Relaxed structures: Pbcn FeAl3Si2(100) on P4/mbm Nb3Si2(111)

2 cells of FeAl3Si2(100) on 2 of Nb3Si2(111), with [001] along [1-10]; the film is strained by +1.3% and −1.9% in the plane and +0.3% along its normal. The learned potential PET-MAD placed the film on the substrate, for up to three pairs of terminations. DFT then relaxed up to 6 Å on each side of the interface, with the rest of the substrate held and the rest of the film rigid, and the same atoms of each slab alone.

The interface (48 Al, 16 Fe, 60 Nb and 72 Si atoms), relaxed in r2SCAN+rVV10:
196
Lattice="5.9607 7.4013 0 -9.1901 7.4013 0 0 0 38.4" pbc="T T F"
Si -8.02 8.008 6.519
Si -0.445 8.008 6.519
Si -6.551 9.836 6.525
Si 1.024 9.836 6.525
Nb 0.12 2.951 7.127
Si -1.961 4.63 7.119
Nb -1.495 10.352 7.127
Si -3.576 12.031 7.119
Nb -2.701 2.226 7.914
Nb 0.231 5.867 7.911
Nb -4.316 9.628 7.914
Nb -1.383 13.269 7.911
Nb -4.503 4.527 7.994
Nb 3.072 4.527 7.994
Nb -2.396 7.138 7.99
Nb 5.179 7.138 7.99
Si -5.049 7.118 8.284
Si 2.526 7.118 8.284
Nb -7.038 8.717 8.948
Nb 0.537 8.717 8.948
Si -0.487 1.895 9.357
Si 1.025 3.772 9.355
Si -2.102 9.297 9.357
Si -0.59 11.173 9.355
Nb -1.564 4.314 9.785
Nb -3.178 11.715 9.785
Si -3.601 5.95 10.005
Si 3.974 5.95 10.005
Nb -4.322 3.485 10.716
Nb -6.155 5.931 10.727
Nb 1.42 5.931 10.727
Nb -1.346 7.18 10.717
Nb -4.127 8.451 10.726
Nb 3.448 8.451 10.726
Nb -5.937 10.887 10.716
Nb -2.961 14.582 10.717
Si -6.696 8.442 11.448
Si 0.88 8.442 11.448
Nb 0.472 2.67 11.713
Nb -1.143 10.071 11.713
Si -2.124 3.209 12.137
Si -0.607 5.092 12.137
Si -3.739 10.61 12.137
Si -2.222 12.493 12.137
Nb -3.196 5.625 12.578
Nb 4.379 5.625 12.578
Si -5.202 7.24 12.854
Si 2.373 7.24 12.854
Nb -1.366 1.1 13.545
Nb -5.961 4.8 13.545
Nb 1.615 4.801 13.545
Nb -7.792 7.23 13.545
Nb -0.216 7.23 13.545
Nb -2.98 8.501 13.545
Nb -5.745 9.772 13.545
Nb 1.831 9.772 13.545
Si 0.856 2.361 14.237
Si -0.758 9.762 14.237
Nb -1.149 3.976 14.513
Nb -2.764 11.378 14.513
Si -5.345 11.928 14.95
Si -3.837 13.804 14.944
Si -3.744 4.513 14.953
Si -2.232 6.386 14.955
Nb -4.828 6.924 15.389
Nb 2.771 6.955 15.39
Si -6.828 8.557 15.693
Si 0.747 8.551 15.689
Nb -0.218 1.157 16.342
Nb 1.826 3.718 16.33
Nb -1.862 8.527 16.343
Nb -2.987 2.42 16.386
Nb -0.011 6.126 16.386
Nb -4.617 9.811 16.379
Nb 0.185 11.078 16.352
Nb -1.638 13.516 16.393
Si -0.749 3.665 17.03
Si -2.409 11.066 17.056
Nb -2.798 5.273 17.305
Nb -4.385 12.75 17.303
Si -5.375 5.798 17.74
Si 2.233 5.898 17.759
Si -3.848 7.679 17.773
Si 3.775 7.729 17.764
Nb -6.448 8.224 18.244
Nb 1.173 8.316 18.237
Si -0.937 9.808 18.445
Si 0.763 2.449 18.547
Nb 2.994 3.761 19.044
Nb 0.207 4.98 19.049
Nb -1.865 2.482 19.085
Nb -3.596 9.864 19.13
Nb 1.342 11.105 19.201
Nb -1.428 12.345 19.164
Nb 0.019 0.064 19.299
Nb -1.644 7.377 19.296
Si -4.005 12.379 19.816
Si -2.333 4.891 19.855
Nb -4.46 6.517 20.014
Nb 3.244 6.743 20.129
Si -6.983 6.984 20.744
Al 0.697 7.107 20.758
Si 2.261 9.18 20.822
Al -0.306 9.578 20.791
Al 0.069 2.881 21.091
Al -6.45 9.446 21.054
Si 1.829 4.721 21.221
Si -2.889 8.479 21.315
Al -2.653 11.185 21.461
Fe -3.591 4.066 21.757
Fe -5.153 11.721 21.809
Al -0.015 12.074 21.822
Al -3.693 13.717 21.863
Al -2.342 6.098 21.986
Fe -8.346 8.229 22.073
Fe -0.883 7.849 22.213
Al 4.386 8.636 22.422
Al -4.804 7.051 22.554
Al 0.185 5.77 22.922
Si 3.014 6.225 22.877
Al -4.403 9.701 22.962
Si -1.623 3.834 23.052
Si -1.427 9.785 23.159
Si -6.633 8.298 23.494
Al 2.084 10.158 23.811
Si 0.501 2.063 23.906
Al 2.582 3.9 23.912
Si -3.874 11.907 23.915
Si -4.02 5.274 23.956
Si 0.586 8.051 23.971
Al -2.461 14.095 24.106
Al -2.097 7.544 24.23
Al -1.385 11.774 24.735
Fe 1.694 6.143 24.9
Fe -6.013 6.337 24.875
Al 3.107 8.028 24.885
Fe -1.489 2.534 24.952
Al 0.192 4.298 25.032
Fe -2.904 9.894 24.976
Al -4.5 8.138 25.118
Al -2.378 4.698 25.757
Al 3.993 5.666 25.764
Al -0.585 9.403 25.815
Si -0.462 0.575 25.932
Si -5.054 4.301 25.944
Al -7.054 8.433 25.906
Si -5.068 10.457 25.925
Si -0.416 6.713 25.958
Si -2.718 2.462 26.966
Si 1.886 4.864 26.962
Si -7.313 6.163 26.966
Si -2.709 8.565 26.962
Al -0.102 2.857 27.14
Al -4.697 6.558 27.14
Al 1.711 7.507 27.146
Al -2.884 11.207 27.146
Fe -3.741 4.412 27.948
Fe -8.337 8.113 27.948
Al -2.161 6.2 27.991
Fe -0.588 7.978 27.951
Al -6.756 9.9 27.991
Al 0.816 9.903 28.004
Fe -5.183 11.678 27.951
Al -3.779 13.604 28.004
Al 0.352 5.778 28.82
Al 4.46 8.565 28.822
Al -4.243 9.478 28.82
Al -0.135 12.265 28.822
Si -1.646 3.835 28.953
Si 2.993 6.206 28.958
Si -6.241 7.536 28.953
Si -1.602 9.906 28.958
Si 0.668 2.025 29.923
Si -3.927 5.726 29.923
Si 0.727 8.075 29.942
Si -3.868 11.775 29.942
Al 2.645 3.931 30.209
Al -1.95 7.632 30.209
Al 2.168 10.416 30.246
Al -2.427 14.117 30.246
Fe -1.433 2.591 30.85
Fe 1.728 6.138 30.855
Fe -6.028 6.292 30.85
Fe -2.868 9.839 30.855
Al 0.159 4.355 31.166
Al -4.436 8.056 31.166
Al 3.144 8.056 31.175
Al -1.451 11.757 31.175
Al -2.388 4.608 31.819
Al -6.983 8.308 31.819
Al 3.858 5.58 31.854
Si -0.127 6.888 31.936
Al -0.737 9.281 31.854
Si -4.722 10.589 31.936
Si -0.262 0.996 31.953
Si -4.857 4.696 31.953

The strained slab of Pbcn FeAl3Si2(100) alone (48 Al, 16 Fe and 32 Si atoms), relaxed in r2SCAN+rVV10:
96
Lattice="5.9607 7.4013 0 -9.1901 7.4013 0 0 0 25.6" pbc="T T F"
Al -0.224 2.63 7.309
Si -2.686 2.792 7.284
Si 2.285 5.222 7.259
Si -7.092 6.669 7.259
Si -2.443 8.7 7.283
Al -3.125 11.071 7.311
Al -4.622 6.633 7.45
Al 1.724 7.628 7.452
Al -2.079 6.151 8.044
Al -6.796 9.988 8.035
Al 0.707 10.008 8.041
Al -3.73 13.62 8.033
Fe -3.782 4.468 8.395
Fe -0.572 7.985 8.395
Fe -8.368 8.174 8.395
Fe -5.164 11.696 8.395
Al 0.4 5.777 8.946
Al -0.186 12.349 8.948
Al 4.438 8.545 9.05
Al -4.303 9.482 9.048
Si -1.661 3.869 9.272
Si 3.076 6.253 9.341
Si -6.251 7.663 9.34
Si -1.609 9.928 9.273
Si 0.614 2.001 10.305
Si -4.006 5.685 10.302
Si 0.665 8.024 10.302
Si -3.92 11.753 10.305
Al 2.627 3.942 10.43
Al -1.966 7.634 10.412
Al 2.133 10.432 10.41
Al -2.453 14.132 10.428
Al 0.108 4.37 11.237
Al -1.499 11.764 11.238
Fe -1.487 2.596 11.307
Fe 1.704 6.129 11.314
Fe -6.079 6.295 11.313
Al -4.467 8.054 11.285
Al 3.075 8.08 11.286
Fe -2.889 9.827 11.307
Al -2.423 4.75 12.127
Al 4.014 5.678 12.137
Al -7.015 8.451 12.134
Al -0.581 9.375 12.129
Si -0.452 0.656 12.286
Si -5.043 4.355 12.283
Si -0.409 6.73 12.284
Si -5.002 10.428 12.287
Si -2.731 2.491 13.321
Si 1.873 4.893 13.317
Si -7.326 6.192 13.321
Si -2.722 8.594 13.317
Al -0.114 2.886 13.495
Al -4.709 6.587 13.495
Al 1.698 7.536 13.501
Al -2.897 11.237 13.501
Fe -3.754 4.441 14.303
Al -2.174 6.229 14.346
Fe -0.601 8.007 14.307
Fe -8.349 8.142 14.303
Al -6.769 9.929 14.346
Fe -5.196 11.707 14.307
Al 0.804 9.933 14.359
Al -3.791 13.633 14.359
Al 0.339 5.807 15.175
Al 4.447 8.594 15.177
Al -4.256 9.507 15.175
Al -0.148 12.294 15.177
Si -1.658 3.864 15.308
Si 2.981 6.235 15.313
Si -6.253 7.565 15.308
Si -1.614 9.935 15.313
Si 0.656 2.054 16.278
Si -3.939 5.755 16.278
Si 0.715 8.104 16.297
Si -3.88 11.804 16.297
Al 2.633 3.96 16.565
Al -1.962 7.661 16.565
Al 2.156 10.445 16.601
Al -2.439 14.146 16.601
Fe -1.446 2.62 17.206
Fe 1.715 6.167 17.21
Fe -6.041 6.321 17.206
Fe -2.88 9.868 17.21
Al 0.147 4.384 17.522
Al -4.448 8.085 17.522
Al 3.131 8.085 17.53
Al -1.464 11.786 17.53
Al -2.401 4.637 18.174
Al 3.846 5.609 18.209
Al -6.996 8.337 18.174
Al -0.749 9.31 18.209
Si -0.274 1.024 18.308
Si -4.869 4.725 18.308
Si -0.139 6.917 18.291
Si -4.734 10.618 18.291

The interface (48 Al, 16 Fe, 60 Nb and 72 Si atoms), relaxed in r2SCAN+rVV10:
196
Lattice="5.9607 7.4013 0 -9.1901 7.4013 0 0 0 40.32" pbc="T T F"
Nb -5.47 7.454 7.437
Nb 2.106 7.454 7.437
Si -8.028 7.993 7.569
Si -0.453 7.993 7.569
Si -6.544 9.842 7.574
Si 1.031 9.842 7.574
Nb 0.099 2.967 8.231
Si -1.954 4.623 8.227
Nb -1.516 10.368 8.231
Si -3.569 12.025 8.227
Nb -7.287 5.899 8.988
Nb 0.288 5.899 8.988
Nb -4.336 9.564 8.988
Nb 3.239 9.564 8.988
Nb -4.495 4.559 9.099
Nb 3.08 4.559 9.099
Nb -2.431 7.121 9.098
Nb 5.145 7.121 9.098
Si -5.04 7.109 9.79
Si 2.535 7.109 9.79
Nb -7.08 8.748 10.051
Nb 0.495 8.748 10.051
Si -0.489 1.897 10.461
Si 1.023 3.773 10.459
Si -2.104 9.298 10.461
Si -0.592 11.174 10.459
Nb -1.556 4.306 10.896
Nb -3.17 11.707 10.896
Si -3.548 5.907 11.164
Si 4.027 5.907 11.164
Nb -8.91 7.18 11.823
Nb -1.335 7.18 11.823
Nb -5.934 10.875 11.821
Nb 1.642 10.875 11.821
Nb -6.15 5.907 11.869
Nb 1.425 5.907 11.869
Nb -4.103 8.45 11.868
Nb 3.473 8.45 11.868
Si -6.701 8.447 12.569
Si 0.874 8.447 12.569
Nb 0.465 2.676 12.826
Nb -1.149 10.077 12.826
Si -2.124 3.209 13.267
Si -0.607 5.092 13.267
Si -3.739 10.61 13.267
Si -2.222 12.493 13.267
Nb -3.196 5.625 13.708
Nb 4.379 5.625 13.708
Si -5.202 7.24 13.984
Si 2.373 7.24 13.984
Nb -1.366 1.1 14.675
Nb -5.961 4.8 14.675
Nb 1.615 4.801 14.675
Nb -7.792 7.23 14.675
Nb -0.216 7.23 14.675
Nb -2.98 8.501 14.675
Nb -5.745 9.772 14.675
Nb 1.831 9.772 14.675
Si 0.856 2.361 15.367
Si -0.758 9.762 15.367
Nb -1.149 4.002 15.637
Nb -2.784 11.397 15.607
Si -3.728 4.513 16.076
Si -2.223 6.399 16.072
Si -5.363 11.917 16.093
Si -3.848 13.803 16.087
Nb -4.817 6.936 16.52
Nb 2.757 6.93 16.553
Si 0.743 8.547 16.831
Si -6.834 8.551 16.81
Nb -1.852 8.538 17.445
Nb 0.22 11.098 17.444
Nb -0.248 1.136 17.487
Nb 1.811 3.66 17.497
Nb -7.575 6.132 17.488
Nb -0.011 6.115 17.541
Nb -4.582 9.781 17.463
Nb 2.982 9.789 17.509
Si -2.338 11.083 18.084
Si -0.746 3.664 18.164
Nb -2.775 5.32 18.41
Nb -4.402 12.678 18.44
Si 2.211 5.795 18.925
Si -5.363 5.877 18.939
Si -3.837 7.652 18.989
Si 3.731 7.675 19.028
Nb -6.434 8.313 19.33
Nb 1.096 8.201 19.4
Si -0.873 9.841 19.656
Si 0.683 2.413 19.758
Nb -3.457 9.904 20.007
Nb -1.446 12.355 20.15
Nb -1.961 2.59 20.175
Nb 1.362 11.102 20.158
Nb 2.936 3.715 20.276
Nb 0.111 4.944 20.269
Nb -1.684 7.511 20.492
Nb -3.213 14.739 20.507
Si -2.573 5.092 20.925
Si -4.001 12.227 21.016
Al 2.875 6.37 21.369
Si 0.437 6.954 21.867
Al -6.656 7.219 21.91
Si -5.117 9.345 21.908
Al 0.739 9.507 22.229
Al -1.871 10.317 22.227
Si 0.064 12.116 22.222
Si -1.335 1.183 22.3
Al 1.638 2.424 22.339
Al -1.189 3.852 22.552
Fe -3.755 4.199 22.848
Fe -5.648 11.709 22.858
Al -2.533 6.33 23.004
Al -4.202 13.593 23.044
Fe -1.083 8.166 23.125
Fe -8.562 7.864 23.224
Al 1.256 4.981 23.43
Al -3.422 8.7 23.684
Al 2.958 9.476 23.849
Si -4.903 6.166 23.934
Al -1.655 13.147 23.889
Si -3.556 11.266 24.043
Si 0.946 7.687 24.133
Si -0.114 2.312 24.228
Si -2.575 4.332 24.942
Si 3.286 5.557 24.923
Al -5.773 10.291 24.932
Si -7.211 8.01 25.032
Si -1.257 9.328 25.04
Al 0.72 11.237 24.971
Al -1.114 6.652 25.16
Al 5.275 7.482 25.278
Al -0.118 4.288 25.878
Fe 1.23 6.218 25.916
Fe -1.572 2.376 26.012
Fe -6.142 6.065 25.969
Al -4.779 8.017 25.956
Al 2.802 7.99 26.012
Fe -3.376 9.904 25.989
Al -1.74 11.661 26.033
Al -3.851 5.586 26.779
Al -4.321 12.048 26.77
Al 0.76 1.917 26.868
Si 2.26 4.246 26.938
Al 0.284 8.368 26.865
Si -2.339 7.962 26.975
Si 2.242 10.336 26.962
Si -2.299 14.038 27.006
Si -0.026 6.103 28.002
Si 4.577 8.505 27.998
Si -4.622 9.804 28.002
Si -0.018 12.206 27.998
Al -1.558 3.746 28.182
Al 2.59 6.498 28.176
Al -6.153 7.447 28.182
Al -2.005 10.199 28.176
Fe -3.857 4.217 28.987
Al -2.453 6.143 29.04
Fe -8.452 7.918 28.987
Fe -1.05 8.053 28.984
Al -7.048 9.844 29.04
Al 0.531 9.841 29.027
Fe -5.645 11.754 28.984
Al -4.064 13.541 29.027
Al 1.191 4.804 29.858
Al -3.404 8.505 29.858
Al 3.043 9.419 29.856
Al -1.552 13.119 29.856
Si -0.276 2.445 29.994
Si -4.871 6.146 29.994
Si 1.046 7.476 29.989
Si -3.549 11.177 29.989
Si -2.542 4.314 30.978
Si 3.36 5.666 30.959
Si -7.137 8.015 30.978
Si -1.235 9.367 30.959
Al 5.337 7.572 31.245
Al 0.742 11.273 31.245
Al -1.101 6.656 31.282
Al -5.696 10.356 31.282
Fe -1.541 2.378 31.891
Fe -6.136 6.079 31.891
Fe 1.259 6.232 31.886
Fe -3.337 9.933 31.886
Al -0.125 4.296 32.211
Al -4.72 7.996 32.211
Al 2.851 7.996 32.203
Al -1.744 11.697 32.203
Al 0.589 1.82 32.89
Al -4.006 5.52 32.89
Al 0.303 8.249 32.855
Al -4.292 11.949 32.855
Si -3.396 3.128 32.972
Si 2.43 4.636 32.989
Si -7.991 6.829 32.972
Si -2.165 8.337 32.989

The interface (48 Al, 16 Fe, 60 Nb and 72 Si atoms), relaxed in r2SCAN+rVV10:
196
Lattice="5.9607 7.4013 0 -9.1901 7.4013 0 0 0 38.4" pbc="T T F"
Si -0.388 3.362 6.521
Si -2.003 10.764 6.521
Nb -7.521 9.114 6.649
Nb 0.055 9.114 6.649
Nb -1.038 0.954 7.451
Nb -2.854 3.231 7.514
Nb 1.825 4.508 7.454
Nb -0.783 5.797 7.511
Nb -2.652 8.355 7.451
Nb -4.468 10.633 7.514
Nb 0.211 11.909 7.454
Nb -2.398 13.199 7.511
Si -3.449 5.828 7.702
Si 4.127 5.828 7.702
Nb -5.449 7.444 8.371
Nb 2.126 7.444 8.371
Si -8.038 7.984 8.816
Si -0.463 7.984 8.816
Si -6.534 9.852 8.821
Si 1.041 9.852 8.821
Nb 0.062 3.003 9.219
Nb -1.553 10.405 9.219
Si -1.992 4.654 9.469
Si -3.606 12.055 9.469
Nb -2.698 2.175 10.153
Nb -4.551 4.622 10.167
Nb 3.024 4.622 10.167
Nb 0.28 5.873 10.153
Nb -2.507 7.163 10.165
Nb 5.069 7.163 10.165
Nb -4.313 9.577 10.153
Nb -1.335 13.274 10.153
Si -5.075 7.137 10.871
Si 2.5 7.137 10.871
Nb -7.096 8.763 11.167
Nb 0.479 8.763 11.167
Si -0.487 1.907 11.586
Si 1.013 3.77 11.586
Si -2.102 9.308 11.586
Si -0.602 11.171 11.586
Nb -1.582 4.324 12.023
Nb -3.197 11.726 12.023
Si -3.588 5.94 12.298
Si 3.988 5.94 12.298
Nb -4.346 3.5 12.99
Nb -6.177 5.93 12.99
Nb 1.398 5.93 12.99
Nb -8.941 7.201 12.99
Nb -1.366 7.201 12.99
Nb -4.13 8.472 12.99
Nb 3.446 8.472 12.99
Nb -5.961 10.901 12.99
Si -6.719 8.462 13.682
Si 0.856 8.462 13.682
Nb 0.465 2.676 13.957
Nb -1.149 10.077 13.957
Si -2.124 3.209 14.398
Si -0.607 5.092 14.398
Si -3.739 10.61 14.398
Si -2.222 12.493 14.398
Nb -3.188 5.63 14.817
Nb 4.381 5.623 14.844
Si -5.21 7.255 15.131
Si 2.374 7.252 15.099
Nb -1.365 1.117 15.829
Nb 1.621 4.804 15.829
Nb -7.799 7.243 15.786
Nb -0.195 7.231 15.813
Nb -2.985 8.511 15.817
Nb -5.75 9.798 15.803
Nb 1.826 9.765 15.794
Nb -0.006 12.2 15.806
Si 0.891 2.344 16.502
Si -0.74 9.731 16.517
Nb -1.129 3.974 16.738
Nb -2.774 11.391 16.716
Si -3.72 4.506 17.132
Si -2.193 6.39 17.135
Si -3.834 13.812 17.207
Si -5.326 11.934 17.255
Nb 2.737 6.938 17.61
Nb -4.789 6.939 17.668
Si -6.809 8.525 18.062
Si 0.749 8.558 18.113
Nb 0.229 11.11 18.532
Nb -0.173 1.176 18.604
Nb -2.955 2.397 18.597
Nb 1.815 3.662 18.589
Nb -1.881 8.508 18.604
Nb -4.632 9.841 18.622
Nb -1.593 13.467 18.567
Nb -0.018 6.124 18.688
Si -2.334 10.979 19.195
Si -0.747 3.657 19.319
Nb -2.761 5.326 19.343
Nb -4.184 12.822 19.581
Si 2.305 5.701 19.943
Si 3.854 7.667 19.863
Si -5.465 5.801 20.094
Si -3.983 7.809 20.106
Al -4.097 3.543 20.784
Si -1.494 6.964 20.845
Al -7.916 7.62 20.949
Si -6.316 10.113 20.89
Si -1.798 12.447 21.061
Al -1.115 9.895 21.299
Al -3.762 10.408 21.278
Si 2.651 8.772 21.395
Al 0.25 2.617 21.492
Al 0.876 6.923 21.502
Al -3.756 5.952 21.947
Fe 1.651 4.533 21.96
Fe 4.809 8.059 21.987
Fe 0.158 11.858 22.042
Al 3.38 6.171 22.138
Fe -2.876 8.305 22.061
Al -0.656 4.959 22.721
Al -5.223 8.545 22.723
Al -3.325 13.393 22.789
Si -6.687 6.39 23.017
Al 0.956 9.76 23.015
Si -5.493 11.252 22.993
Si -2.032 2.619 23.055
Si -0.888 7.819 23.133
Si 0.123 0.846 23.958
Si -4.494 4.583 24.034
Si 1.456 5.781 24.003
Si -3.147 9.533 24.005
Al 1.515 3.097 24.06
Al -1.22 11.441 24.067
Al -2.994 6.872 24.206
Al 3.43 7.785 24.185
Al -2.07 4.476 24.96
Fe -0.663 6.373 24.978
Al -6.669 8.168 24.967
Fe 2.473 9.967 24.971
Fe -5.279 10.073 24.982
Al -3.711 11.872 24.966
Fe -2.133 13.658 24.974
Al 0.934 8.136 25.055
Al -1.163 2.091 25.844
Al 2.945 4.813 25.818
Al -5.789 5.763 25.828
Al -1.608 8.549 25.864
Si 0.318 4.382 25.982
Si 4.933 6.827 25.971
Si -4.256 8.14 25.976
Si 0.307 10.501 25.987
Si -1.961 6.271 27.007
Si 2.643 8.673 27.004
Si -6.556 9.972 27.007
Si -1.952 12.374 27.004
Al -3.493 3.914 27.188
Al 0.655 6.666 27.182
Al -8.088 7.615 27.188
Al -3.94 10.366 27.182
Al 0.208 2.61 28.046
Fe 1.611 4.52 27.99
Al -4.387 6.311 28.046
Al 3.191 6.308 28.033
Fe 4.764 8.086 27.993
Fe -2.984 8.221 27.99
Al -1.404 10.008 28.033
Fe 0.169 11.786 27.993
Al -0.744 4.972 28.863
Al -5.339 8.673 28.863
Al 1.109 9.586 28.861
Al -3.486 13.287 28.861
Si -2.21 2.613 29
Si -6.805 6.313 29
Si -0.889 7.644 28.994
Si -5.484 11.345 28.994
Si 0.119 0.781 29.984
Si -4.476 4.482 29.984
Si 1.425 5.834 29.964
Si -3.17 9.534 29.964
Al 1.56 3.123 30.287
Al -3.035 6.823 30.287
Al 3.402 7.74 30.251
Al -1.193 11.44 30.251
Fe -0.676 6.4 30.892
Fe 2.485 9.947 30.897
Fe -5.271 10.1 30.892
Fe -2.11 13.647 30.897
Al -2.06 4.463 31.217
Al -6.655 8.164 31.217
Al 0.916 8.164 31.208
Al -3.679 11.864 31.208
Al -1.346 1.987 31.896
Al 2.964 4.716 31.861
Al -5.941 5.688 31.896
Al -1.631 8.416 31.861
Si 0.496 4.804 31.995
Si 5.226 6.996 31.977
Si -4.099 8.505 31.995
Si 0.63 10.697 31.977
